Relaxed structures: I-42d CuGaTe2(110) on P213 ZrOS(110)

2 cells of CuGaTe2(110) on 2 of ZrOS(110), with [1-10] along [1-10]; the film is strained by −4.6% and −4.9% in the plane and +4.0% along its normal. The learned potential PET-MAD placed the film on the substrate, for up to three pairs of terminations. DFT then relaxed up to 6 Å on each side of the interface, with the rest of the substrate held and the rest of the film rigid, and the same atoms of each slab alone.

The interface (22 Cu, 22 Ga, 40 O, 40 S, 44 Te and 40 Zr atoms), relaxed in r2SCAN+rVV10:
208
Lattice="0 8.0724 0 -11.416 0 0 0 0 57.6" pbc="T T F"
S -6.292 6.307 6.947
S -0.584 6.307 6.947
S -11.142 2.587 7.44
S -5.434 2.587 7.44
O -9.07 5.165 7.718
O -3.362 5.165 7.718
Zr -6.689 0.52 7.965
Zr -0.981 0.52 7.965
O -8.203 1.991 8.258
O -2.495 1.991 8.258
Zr -7.566 4.045 8.278
Zr -1.858 4.045 8.278
Zr -10.346 5.971 8.989
Zr -4.638 5.971 8.989
O -10.777 8.054 8.987
O -5.069 8.054 8.987
Zr -9.594 1.511 9.692
Zr -3.886 1.511 9.692
O -6.249 4.804 9.655
O -0.541 4.804 9.655
S -8.102 7.425 9.744
S -2.394 7.425 9.744
S -9.03 4.021 10.387
S -3.322 4.021 10.387
S -6.206 2.026 10.994
S -0.498 2.026 10.994
O -9.108 1.268 11.708
O -3.4 1.268 11.708
Zr -6.712 4.633 11.701
Zr -1.004 4.633 11.701
S -10.937 6.715 11.704
S -5.229 6.715 11.704
Zr -7.54 0 12.277
Zr -1.832 0 12.277
O -8.022 6.054 12.469
O -2.314 6.054 12.469
O -10.876 4.036 12.959
O -5.168 4.036 12.959
Zr -10.394 2.018 13.151
Zr -4.686 2.018 13.151
O -6.248 0.764 13.723
O -0.54 0.764 13.723
S -8.089 3.367 13.723
S -2.381 3.367 13.723
Zr -9.584 5.482 13.723
Zr -3.876 5.482 13.723
S -9.035 0 14.392
S -3.327 0 14.392
S -6.181 6.054 15.072
S -0.473 6.054 15.072
Zr -6.73 0.572 15.741
Zr -1.022 0.572 15.741
S -10.943 2.687 15.741
S -5.235 2.687 15.741
O -9.102 5.291 15.741
O -3.394 5.291 15.741
Zr -7.54 4.036 16.313
Zr -1.832 4.036 16.313
O -8.022 2.018 16.505
O -2.314 2.018 16.505
O -10.876 0 16.995
O -5.168 0 16.995
Zr -10.394 6.054 17.187
Zr -4.686 6.054 17.187
Zr -9.584 1.446 17.759
Zr -3.876 1.446 17.759
O -6.248 4.8 17.759
O -0.54 4.8 17.759
S -8.089 7.404 17.759
S -2.381 7.404 17.759
S -9.035 4.036 18.428
S -3.327 4.036 18.428
S -6.181 2.018 19.108
S -0.473 2.018 19.108
O -9.102 1.254 19.777
O -3.394 1.254 19.777
Zr -6.73 4.609 19.777
Zr -1.022 4.609 19.777
S -10.943 6.723 19.777
S -5.235 6.723 19.777
Zr -7.54 0 20.35
Zr -1.832 0 20.35
O -8.022 6.054 20.541
O -2.314 6.054 20.541
O -10.876 4.036 21.032
O -5.168 4.036 21.032
Zr -10.393 2.023 21.201
Zr -4.68 2.024 21.208
O -6.259 0.791 21.782
O -0.549 0.777 21.785
S -8.096 3.372 21.792
S -2.382 3.369 21.788
Zr -9.582 5.488 21.816
Zr -3.873 5.483 21.818
S -9.042 0.015 22.49
S -3.338 8.068 22.488
S -6.189 6.121 23.089
S -0.478 6.09 23.094
S -10.914 2.668 23.75
Zr -1.022 0.535 23.802
Zr -6.726 0.562 23.791
S -5.17 2.622 23.776
O -9.101 5.344 23.838
O -3.416 5.278 23.849
Zr -7.5 4.066 24.38
Zr -1.794 4.064 24.377
O -7.939 2.009 24.612
O -2.225 2.007 24.607
O -10.982 0.012 25.159
O -5.321 0.011 25.212
Zr -10.431 6.011 25.287
Zr -4.739 6.038 25.28
O -6.128 4.702 25.588
Zr -3.876 1.431 25.702
Zr -9.652 1.571 25.673
O -0.49 4.765 25.656
S -2.528 7.446 25.983
S -8.289 7.551 26.163
S -9.01 3.998 26.49
S -3.257 3.933 26.566
Cu -1.763 0.021 27.984
Te -0.056 1.898 28.037
Te -5.801 1.976 28.019
Cu -7.373 4.033 28.069
Ga -1.5 4.048 28.109
Te -0.047 6.207 28.245
Ga -7.18 7.825 28.237
Te -5.605 5.878 28.257
Cu -10.234 2.017 30.249
Ga -4.431 2.04 30.32
Te -8.623 3.947 30.306
Te -2.932 8.019 30.27
Te -8.618 0.096 30.397
Te -2.831 4.051 30.405
Cu -4.39 6.007 30.439
Ga -10.085 6.061 30.453
Ga -1.589 0.011 32.529
Te -0.018 2.04 32.499
Te -5.769 6.088 32.529
Te -5.747 1.96 32.586
Ga -7.294 4.011 32.554
Cu -1.568 3.989 32.585
Te -0.08 5.992 32.635
Cu -7.292 8.07 32.557
Te -2.905 3.964 34.725
Te -8.613 8 34.725
Te -2.903 0.037 34.806
Ga -10.13 2 34.767
Cu -4.448 1.999 34.763
Te -8.611 4.074 34.806
Cu -10.156 6.035 34.763
Ga -4.422 6.037 34.767
Te -5.754 2.057 36.931
Te -0.046 6.093 36.931
Te -0.053 1.945 37.014
Cu -7.303 4.016 36.973
Ga -1.567 4.02 36.973
Te -5.761 5.982 37.014
Ga -7.274 8.056 36.973
Cu -1.595 8.052 36.973
Te -8.613 3.964 39.14
Te -2.905 8 39.14
Te -8.611 0.037 39.222
Cu -10.156 1.999 39.179
Ga -4.422 2 39.183
Te -2.903 4.074 39.222
Ga -10.13 6.037 39.183
Cu -4.448 6.035 39.179
Te -0.046 2.057 41.347
Te -5.754 6.093 41.347
Te -5.761 1.945 41.43
Ga -7.274 4.02 41.389
Cu -1.595 4.016 41.389
Te -0.053 5.982 41.43
Cu -7.303 8.052 41.389
Ga -1.567 8.056 41.389
Te -2.903 0.037 43.638
Ga -10.13 2 43.599
Cu -4.448 1.999 43.595
Te -2.905 3.964 43.556
Te -8.611 4.074 43.638
Cu -10.156 6.035 43.595
Ga -4.422 6.037 43.599
Te -8.613 8 43.556
Ga -7.282 0.005 45.786
Te -5.719 2.046 45.766
Cu -7.278 4.012 45.772
Ga -1.574 4.041 45.786
Te -0.011 6.082 45.766
Cu -1.57 8.048 45.772
Te -0.043 1.967 45.903
Te -5.751 6.003 45.903
Te -8.608 3.821 47.917
Te -2.9 7.857 47.917
Te -8.658 0.067 47.99
Ga -4.333 1.918 48.007
Te -2.95 4.103 47.99
Ga -10.041 5.954 48.007
Cu -10.418 1.949 48.308
Cu -4.71 5.985 48.308
Cu -1.019 3.954 49.528
Cu -6.727 7.99 49.528
Ga -0.941 0.132 49.575
Ga -6.649 4.168 49.575
Te -5.519 1.981 50.319
Te -11.227 6.017 50.319
Te -11.331 2.091 50.713
Te -5.623 6.128 50.713

The strained slab of I-42d CuGaTe2(110) alone (22 Cu, 22 Ga and 44 Te atoms), relaxed in r2SCAN+rVV10:
88
Lattice="0 8.0724 0 -11.416 0 0 0 0 38.4" pbc="T T F"
Te -11.322 1.931 7.677
Te -5.614 5.963 7.676
Te -5.547 2.05 8.054
Te -11.255 6.09 8.055
Ga -0.95 3.891 8.794
Ga -6.654 7.923 8.798
Cu -1.008 0.084 8.861
Cu -6.718 4.116 8.858
Cu -10.394 2.058 10.063
Cu -4.686 6.098 10.062
Ga -4.327 2.099 10.362
Te -8.647 3.947 10.384
Ga -10.034 6.133 10.362
Te -2.938 7.985 10.384
Te -8.601 0.201 10.47
Te -2.894 4.239 10.47
Te -0.034 2.055 12.474
Te -5.741 6.092 12.474
Cu -7.259 0.015 12.61
Te -5.703 1.977 12.609
Ga -7.269 4.014 12.597
Cu -1.551 4.05 12.609
Te -11.411 6.013 12.609
Ga -1.561 8.049 12.597
Te -2.893 3.987 14.744
Te -8.601 8.023 14.744
Te -2.891 0.061 14.826
Ga -10.118 2.024 14.787
Cu -4.437 2.022 14.783
Te -8.599 4.097 14.826
Cu -10.145 6.058 14.783
Ga -4.41 6.06 14.787
Ga -7.263 0.007 16.993
Cu -1.584 0.003 16.993
Te -0.041 1.969 17.034
Te -5.742 2.08 16.951
Cu -7.292 4.04 16.993
Ga -1.555 4.043 16.993
Te -5.749 6.005 17.034
Te -0.035 6.117 16.951
Te -8.599 0.061 19.242
Cu -10.145 2.022 19.199
Ga -4.41 2.024 19.203
Te -8.601 3.987 19.16
Te -2.891 4.097 19.242
Ga -10.118 6.06 19.203
Cu -4.437 6.058 19.199
Te -2.893 8.023 19.16
Cu -7.292 0.003 21.408
Ga -1.555 0.007 21.409
Te -5.749 1.969 21.45
Te -0.035 2.08 21.367
Ga -7.263 4.043 21.409
Cu -1.584 4.04 21.408
Te -0.041 6.005 21.45
Te -5.742 6.117 21.367
Ga -10.118 2.024 23.619
Cu -4.437 2.022 23.614
Te -2.893 3.987 23.576
Cu -10.145 6.058 23.614
Ga -4.41 6.06 23.619
Te -8.601 8.023 23.576
Te -2.891 0.061 23.658
Te -8.599 4.097 23.658
Ga -7.271 0.028 25.805
Te -5.707 2.07 25.785
Cu -7.267 4.035 25.792
Ga -1.563 4.064 25.805
Te 0.001 6.106 25.785
Cu -1.559 8.071 25.792
Te -0.031 1.99 25.923
Te -5.74 6.026 25.923
Te -8.597 3.845 27.937
Te -2.889 7.881 27.937
Te -8.646 0.09 28.009
Ga -4.322 1.941 28.026
Te -2.938 4.126 28.009
Ga -10.03 5.977 28.026
Cu -10.406 1.972 28.328
Cu -4.698 6.008 28.328
Cu -1.008 3.977 29.547
Cu -6.716 8.013 29.547
Ga -0.929 0.155 29.595
Ga -6.637 4.191 29.595
Te -5.508 2.004 30.339
Te -11.216 6.041 30.339
Te -11.32 2.115 30.733
Te -5.612 6.151 30.733
